Relaxed surfaces of NbMoO4 (Pbcn)

Miller indices refer to the conventional cell with roughly a = 4.8 Å, b = 11.9 Å, c = 4.8 Å. A slab's termination, or an adsorbate's site, needn't be the most stable one. Unless it was free, the lattice is the bulk crystal's, which may come from another functional.

A (001) slab (16 Mo, 16 Nb and 64 O atoms), relaxed in RPBE:
96
Lattice="9.6922 0 0 0 11.9475 0 0 0 23.73" pbc="T T F"
O 1.267 0.752 7.314
O 6.114 0.752 7.314
O 0.583 3.635 7.285
O 5.429 3.635 7.285
O 1.156 6.725 7.314
O 6.002 6.725 7.314
O 1.84 9.609 7.285
O 6.686 9.609 7.285
Nb 0.353 2.058 8.245
Nb 5.199 2.058 8.245
Nb 2.07 8.032 8.245
Nb 6.916 8.031 8.245
Mo 4.834 5.336 8.353
Mo 9.681 5.336 8.353
Mo 2.435 11.31 8.353
Mo 7.281 11.31 8.353
O 3.678 0.88 8.831
O 8.524 0.88 8.831
O 3.591 6.854 8.831
O 8.437 6.854 8.831
O 3.625 3.786 9.075
O 8.471 3.786 9.075
O 3.644 9.76 9.075
O 8.49 9.76 9.075
O 1.374 2.244 9.824
O 6.22 2.244 9.824
O 1.233 5.081 9.848
O 6.08 5.081 9.848
O 1.049 8.218 9.824
O 5.896 8.218 9.824
O 1.19 11.055 9.848
O 6.036 11.055 9.848
Mo 2.489 0.603 10.576
Mo 7.335 0.603 10.576
Mo 4.78 6.577 10.576
Mo 9.627 6.577 10.576
Nb 2.588 3.828 10.665
Nb 7.434 3.828 10.665
Nb 4.681 9.802 10.665
Nb 9.528 9.802 10.665
O 3.503 2.25 11.457
O 8.349 2.25 11.457
O 3.766 8.224 11.457
O 8.613 8.224 11.457
O 3.565 5.191 11.579
O 8.411 5.191 11.579
O 3.704 11.165 11.579
O 8.551 11.165 11.579
O 1.145 0.775 12.15
O 5.991 0.775 12.15
O 1.278 6.749 12.15
O 6.124 6.749 12.15
O 1.075 3.717 12.277
O 5.921 3.717 12.277
O 1.348 9.691 12.277
O 6.194 9.691 12.277
Nb 0.166 2.135 13.066
Nb 5.012 2.135 13.066
Nb 2.257 8.109 13.066
Nb 7.104 8.109 13.066
Mo 0.063 5.363 13.155
Mo 4.91 5.363 13.155
Mo 2.36 11.337 13.155
Mo 7.206 11.337 13.155
O 3.66 0.884 13.886
O 8.506 0.884 13.886
O 3.799 3.722 13.911
O 8.645 3.722 13.911
O 3.609 6.858 13.886
O 8.455 6.858 13.886
O 3.47 9.695 13.911
O 8.317 9.695 13.911
O 1.206 2.181 14.656
O 6.052 2.181 14.656
O 1.217 8.155 14.656
O 6.063 8.155 14.656
O 1.253 5.087 14.898
O 6.099 5.087 14.898
O 1.17 11.061 14.898
O 6.016 11.061 14.898
Mo 2.412 0.63 15.378
Mo 7.258 0.63 15.378
Mo 0.011 6.604 15.378
Mo 4.857 6.604 15.378
Nb 2.771 3.902 15.485
Nb 7.617 3.902 15.485
Nb 4.498 9.876 15.485
Nb 9.344 9.876 15.485
O 3.688 5.21 16.412
O 8.534 5.21 16.412
O 3.582 11.184 16.412
O 8.428 11.184 16.412
O 3.003 2.329 16.453
O 7.85 2.329 16.453
O 4.266 8.302 16.453
O 9.112 8.302 16.453

A (001) slab with H added as an adsorbate (1 H, 16 Mo, 16 Nb and 64 O atoms, net moment 1 μB), relaxed in RPBE with the first 56 atoms held:
97
Lattice="9.6922 0 0 0 11.9475 0 0 0 23.73" pbc="T T F"
O 0.583 3.635 6.035
O 5.429 3.635 6.035
O 1.84 9.609 6.035
O 6.686 9.609 6.035
O 1.267 0.752 6.064
O 6.114 0.752 6.064
O 1.156 6.725 6.064
O 6.002 6.725 6.064
Nb 0.353 2.058 6.995
Nb 5.199 2.058 6.995
Nb 2.07 8.032 6.995
Nb 6.916 8.031 6.995
Mo 4.834 5.336 7.103
Mo 9.681 5.336 7.103
Mo 2.435 11.31 7.103
Mo 7.281 11.31 7.103
O 3.678 0.88 7.581
O 8.524 0.88 7.581
O 3.591 6.854 7.581
O 8.437 6.854 7.581
O 3.625 3.786 7.825
O 8.471 3.786 7.825
O 3.644 9.76 7.825
O 8.49 9.76 7.825
O 1.374 2.244 8.574
O 6.22 2.244 8.574
O 1.233 5.081 8.598
O 6.08 5.081 8.598
O 1.049 8.218 8.574
O 5.896 8.218 8.574
O 1.19 11.055 8.598
O 6.036 11.055 8.598
Mo 2.489 0.603 9.326
Mo 7.335 0.603 9.326
Mo 4.78 6.577 9.326
Mo 9.627 6.577 9.326
Nb 2.588 3.828 9.415
Nb 7.434 3.828 9.415
Nb 4.681 9.802 9.415
Nb 9.528 9.802 9.415
O 3.503 2.25 10.207
O 8.349 2.25 10.207
O 3.766 8.224 10.207
O 8.613 8.224 10.207
O 3.565 5.191 10.329
O 8.411 5.191 10.329
O 3.704 11.165 10.329
O 8.551 11.165 10.329
O 1.145 0.775 10.9
O 5.991 0.775 10.9
O 1.278 6.749 10.9
O 6.124 6.749 10.9
O 1.075 3.717 11.027
O 5.921 3.717 11.027
O 1.348 9.691 11.027
O 6.194 9.691 11.027
Nb 0.179 2.137 11.821
Nb 5.005 2.137 11.8
Nb 2.28 8.121 11.802
Mo 0.046 5.395 11.887
Mo 4.917 5.375 11.898
Nb 7.125 8.07 11.864
Mo 2.362 11.338 11.909
Mo 7.201 11.327 11.897
O 3.661 0.892 12.64
O 8.513 0.886 12.634
O 8.427 6.821 12.551
O 3.638 6.871 12.626
O 3.809 3.73 12.682
O 8.659 3.732 12.675
O 3.464 9.7 12.674
O 8.326 9.693 12.665
O 1.208 2.199 13.421
O 6.08 2.216 13.392
O 1.232 8.037 13.371
O 6.062 8.197 13.442
O 1.29 5.113 13.551
O 6.089 5.091 13.644
O 6.013 11.073 13.644
O 1.173 11.041 13.658
Mo 2.416 0.625 14.134
Mo 7.254 0.637 14.118
Mo 4.858 6.615 14.14
Nb 7.571 3.878 14.198
Nb 4.511 9.864 14.239
Nb 9.333 9.896 14.248
Nb 2.787 3.904 14.256
Mo 0.131 6.543 14.293
O 8.503 5.261 15.067
O 3.028 2.32 15.197
O 7.842 2.339 15.206
O 3.757 5.181 15.153
O 4.267 8.302 15.219
O 9.136 8.286 15.156
O 3.585 11.183 15.151
O 8.407 11.181 15.178
H 1.143 6.299 15.647

A (001) slab with H added as an adsorbate (1 H, 16 Mo, 16 Nb and 64 O atoms, net moment 1 μB), relaxed in RPBE with the first 56 atoms held:
97
Lattice="9.6922 0 0 0 11.9475 0 0 0 23.73" pbc="T T F"
O 0.583 3.635 6.035
O 5.429 3.635 6.035
O 1.84 9.609 6.035
O 6.686 9.609 6.035
O 1.267 0.752 6.064
O 6.114 0.752 6.064
O 1.156 6.725 6.064
O 6.002 6.725 6.064
Nb 0.353 2.058 6.995
Nb 5.199 2.058 6.995
Nb 2.07 8.032 6.995
Nb 6.916 8.031 6.995
Mo 4.834 5.336 7.103
Mo 9.681 5.336 7.103
Mo 2.435 11.31 7.103
Mo 7.281 11.31 7.103
O 3.678 0.88 7.581
O 8.524 0.88 7.581
O 3.591 6.854 7.581
O 8.437 6.854 7.581
O 3.625 3.786 7.825
O 8.471 3.786 7.825
O 3.644 9.76 7.825
O 8.49 9.76 7.825
O 1.374 2.244 8.574
O 6.22 2.244 8.574
O 1.233 5.081 8.598
O 6.08 5.081 8.598
O 1.049 8.218 8.574
O 5.896 8.218 8.574
O 1.19 11.055 8.598
O 6.036 11.055 8.598
Mo 2.489 0.603 9.326
Mo 7.335 0.603 9.326
Mo 4.78 6.577 9.326
Mo 9.627 6.577 9.326
Nb 2.588 3.828 9.415
Nb 7.434 3.828 9.415
Nb 4.681 9.802 9.415
Nb 9.528 9.802 9.415
O 3.503 2.25 10.207
O 8.349 2.25 10.207
O 3.766 8.224 10.207
O 8.613 8.224 10.207
O 3.565 5.191 10.329
O 8.411 5.191 10.329
O 3.704 11.165 10.329
O 8.551 11.165 10.329
O 1.145 0.775 10.9
O 5.991 0.775 10.9
O 1.278 6.749 10.9
O 6.124 6.749 10.9
O 1.075 3.717 11.027
O 5.921 3.717 11.027
O 1.348 9.691 11.027
O 6.194 9.691 11.027
Nb 0.169 2.136 11.82
Nb 5.005 2.138 11.793
Nb 2.311 8.119 11.757
Nb 7.097 8.125 11.832
Mo 0.059 5.371 11.902
Mo 4.91 5.367 11.904
Mo 2.364 11.346 11.903
Mo 7.224 11.325 11.927
O 3.662 0.89 12.629
O 8.516 0.876 12.65
O 8.434 6.85 12.638
O 3.603 6.872 12.644
O 3.796 3.72 12.658
O 8.636 3.713 12.66
O 3.473 9.707 12.672
O 8.317 9.665 12.684
O 1.213 2.187 13.409
O 6.042 2.192 13.408
O 1.183 8.206 13.389
O 6.048 8.168 13.427
O 1.256 5.104 13.645
O 6.013 11.065 13.648
O 6.097 5.084 13.655
O 1.192 11.07 13.668
Mo 2.435 0.636 14.133
Mo 7.219 0.663 14.102
Mo 4.85 6.6 14.132
Mo 9.673 6.581 14.141
Nb 9.56 9.623 14.122
Nb 2.769 3.907 14.23
Nb 7.611 3.896 14.233
Nb 4.509 9.864 14.24
O 3 2.338 15.213
O 7.832 2.324 15.224
O 3.683 5.211 15.168
O 8.526 5.202 15.177
O 4.244 8.293 15.21
O 3.595 11.183 15.165
O 8.442 11.164 15.176
O 9.187 8.268 15.326
H 8.782 11.517 16.014

A (001) slab with H added as an adsorbate (1 H, 16 Mo, 16 Nb and 64 O atoms, net moment 1 μB), relaxed in RPBE with the first 56 atoms held:
97
Lattice="9.6922 0 0 0 11.9475 0 0 0 23.73" pbc="T T F"
O 0.583 3.635 6.035
O 5.429 3.635 6.035
O 1.84 9.609 6.035
O 6.686 9.609 6.035
O 1.267 0.752 6.064
O 6.114 0.752 6.064
O 1.156 6.725 6.064
O 6.002 6.725 6.064
Nb 0.353 2.058 6.995
Nb 5.199 2.058 6.995
Nb 2.07 8.032 6.995
Nb 6.916 8.031 6.995
Mo 4.834 5.336 7.103
Mo 9.681 5.336 7.103
Mo 2.435 11.31 7.103
Mo 7.281 11.31 7.103
O 3.678 0.88 7.581
O 8.524 0.88 7.581
O 3.591 6.854 7.581
O 8.437 6.854 7.581
O 3.625 3.786 7.825
O 8.471 3.786 7.825
O 3.644 9.76 7.825
O 8.49 9.76 7.825
O 1.374 2.244 8.574
O 6.22 2.244 8.574
O 1.233 5.081 8.598
O 6.08 5.081 8.598
O 1.049 8.218 8.574
O 5.896 8.218 8.574
O 1.19 11.055 8.598
O 6.036 11.055 8.598
Mo 2.489 0.603 9.326
Mo 7.335 0.603 9.326
Mo 4.78 6.577 9.326
Mo 9.627 6.577 9.326
Nb 2.588 3.828 9.415
Nb 7.434 3.828 9.415
Nb 4.681 9.802 9.415
Nb 9.528 9.802 9.415
O 3.503 2.25 10.207
O 8.349 2.25 10.207
O 3.766 8.224 10.207
O 8.613 8.224 10.207
O 3.565 5.191 10.329
O 8.411 5.191 10.329
O 3.704 11.165 10.329
O 8.551 11.165 10.329
O 1.145 0.775 10.9
O 5.991 0.775 10.9
O 1.278 6.749 10.9
O 6.124 6.749 10.9
O 1.075 3.717 11.027
O 5.921 3.717 11.027
O 1.348 9.691 11.027
O 6.194 9.691 11.027
Nb 5.006 2.143 11.802
Nb 2.268 8.107 11.813
Nb 7.072 8.096 11.841
Nb 0.208 2.136 11.869
Mo 4.887 5.348 11.901
Mo 0.063 5.371 11.883
Mo 2.359 11.328 11.896
Mo 7.207 11.334 11.9
O 3.668 0.866 12.612
O 8.527 0.891 12.644
O 3.772 3.711 12.592
O 8.441 6.832 12.632
O 3.588 6.875 12.625
O 3.475 9.691 12.649
O 8.674 3.72 12.682
O 8.306 9.683 12.657
O 6.038 2.163 13.41
O 5.992 8.116 13.41
O 1.195 8.195 13.406
O 1.28 2.211 13.47
O 1.308 5.157 13.634
O 1.163 11.058 13.631
O 6.052 5.051 13.702
O 6.022 11.043 13.655
Mo 2.428 0.579 14.089
Mo 7.261 0.613 14.12
Mo 0.003 6.642 14.129
Nb 7.604 3.889 14.234
Nb 2.83 4.129 14.187
Mo 4.785 6.545 14.164
Nb 4.495 9.841 14.228
Nb 9.333 9.873 14.222
O 8.551 5.195 15.128
O 3.179 2.342 15.221
O 7.807 2.329 15.229
O 4.215 8.288 15.211
O 9.072 8.306 15.202
O 3.6 11.182 15.166
O 8.447 11.192 15.171
O 3.651 5.277 15.378
H 3.93 2.257 15.832

A (001) slab with H added as an adsorbate (1 H, 16 Mo, 16 Nb and 64 O atoms, net moment 1 μB), relaxed in RPBE with the first 56 atoms held:
97
Lattice="9.6922 0 0 0 11.9475 0 0 0 23.73" pbc="T T F"
O 0.583 3.635 6.035
O 5.429 3.635 6.035
O 1.84 9.609 6.035
O 6.686 9.609 6.035
O 1.267 0.752 6.064
O 6.114 0.752 6.064
O 1.156 6.725 6.064
O 6.002 6.725 6.064
Nb 0.353 2.058 6.995
Nb 5.199 2.058 6.995
Nb 2.07 8.032 6.995
Nb 6.916 8.031 6.995
Mo 4.834 5.336 7.103
Mo 9.681 5.336 7.103
Mo 2.435 11.31 7.103
Mo 7.281 11.31 7.103
O 3.678 0.88 7.581
O 8.524 0.88 7.581
O 3.591 6.854 7.581
O 8.437 6.854 7.581
O 3.625 3.786 7.825
O 8.471 3.786 7.825
O 3.644 9.76 7.825
O 8.49 9.76 7.825
O 1.374 2.244 8.574
O 6.22 2.244 8.574
O 1.233 5.081 8.598
O 6.08 5.081 8.598
O 1.049 8.218 8.574
O 5.896 8.218 8.574
O 1.19 11.055 8.598
O 6.036 11.055 8.598
Mo 2.489 0.603 9.326
Mo 7.335 0.603 9.326
Mo 4.78 6.577 9.326
Mo 9.627 6.577 9.326
Nb 2.588 3.828 9.415
Nb 7.434 3.828 9.415
Nb 4.681 9.802 9.415
Nb 9.528 9.802 9.415
O 3.503 2.25 10.207
O 8.349 2.25 10.207
O 3.766 8.224 10.207
O 8.613 8.224 10.207
O 3.565 5.191 10.329
O 8.411 5.191 10.329
O 3.704 11.165 10.329
O 8.551 11.165 10.329
O 1.145 0.775 10.9
O 5.991 0.775 10.9
O 1.278 6.749 10.9
O 6.124 6.749 10.9
O 1.075 3.717 11.027
O 5.921 3.717 11.027
O 1.348 9.691 11.027
O 6.194 9.691 11.027
Nb 0.127 2.125 11.797
Nb 5.004 2.121 11.817
Nb 2.225 8.151 11.823
Nb 7.241 8.206 11.809
Mo 0.091 5.34 11.89
Mo 4.934 5.38 11.865
Mo 2.358 11.35 11.941
Mo 7.212 11.294 11.955
O 3.641 0.924 12.65
O 8.431 0.878 12.634
O 3.805 3.727 12.618
O 8.541 6.843 12.566
O 3.65 6.898 12.601
O 3.462 9.706 12.591
O 8.64 3.725 12.657
O 8.348 9.689 12.671
O 1.073 2.065 13.407
O 6.039 2.22 13.431
O 6.232 7.876 13.404
O 1.249 8.063 13.423
O 1.061 11.156 13.5
O 6.106 5.113 13.595
O 1.305 5.067 13.667
O 5.948 11.013 13.662
Mo 4.896 6.646 14.02
Mo 2.318 0.638 14.097
Mo 7.202 0.617 14.141
Mo 9.685 6.579 14.123
Nb 7.6 3.86 14.22
Nb 2.917 4.098 14.244
Nb 4.285 10.142 14.256
Nb 9.331 9.922 14.527
O 4.236 8.453 14.998
O 2.975 2.488 15.106
O 8.517 5.179 15.128
O 8.845 8.221 15.066
O 7.862 2.303 15.194
O 3.818 5.422 15.244
O 8.282 11.215 15.303
O 3.534 11.486 15.316
H 1.075 9.936 15.624
